Relaxed structures from a DFT study of perovskite SrTiO3; (111) film at +0.5% biaxial strain

They can include metastable forms, forms that only their symmetry keeps from distorting, and reference structures, such as a clean host or a free molecule. Many lattices were held, and may come from another functional. Learned potentials proposed many of the starting structures, and made any amorphous part.

A crystal, started in the perovskite structure (SrTiO3), relaxed in PBEsol while clamped as a (111) film:
{"group": "Cc", "cell": {"a": 9.51, "b": 5.533, "c": 5.504, "beta": 124.9}, "sites": [["O", "4a", 0.0134, 0.4981, 0.5035], ["O", "4a", 0.2474, 0.2182, 0.9891], ["O", "4a", 0.4812, 0.4981, 0.4753], ["Sr", "4a", 0.2544, 0.2504, 0.5078], ["Ti", "4a", 0.0061, 0.2493, 0.762]]}

A crystal, started in the perovskite structure (SrTiO3), relaxed in r2SCAN+rVV10 while clamped as a (111) film:
{"group": "Cc", "cell": {"a": 9.522, "b": 5.539, "c": 5.512, "beta": 124.91}, "sites": [["O", "4a", 0.01, 0.4953, 0.0076], ["O", "4a", 0.2482, 0.2268, 0.9912], ["O", "4a", 0.4868, 0.4958, 0.9755], ["Sr", "4a", 0.253, 0.2501, 0.5045], ["Ti", "4a", 0.0046, 0.2494, 0.7589]]}

A crystal, started in the perovskite structure (SrTiO3), relaxed in LDA while clamped as a (111) film:
{"group": "Cc", "cell": {"a": 9.404, "b": 5.477, "c": 5.442, "beta": 124.83}, "sites": [["O", "4a", 0.0167, 0.4863, 0.0259], ["O", "4a", 0.2512, 0.2194, 0.9965], ["O", "4a", 0.486, 0.486, 0.9676], ["Sr", "4a", 0.2495, 0.2501, 0.4986], ["Ti", "4a", 0.4992, 0.25, 0.249]]}
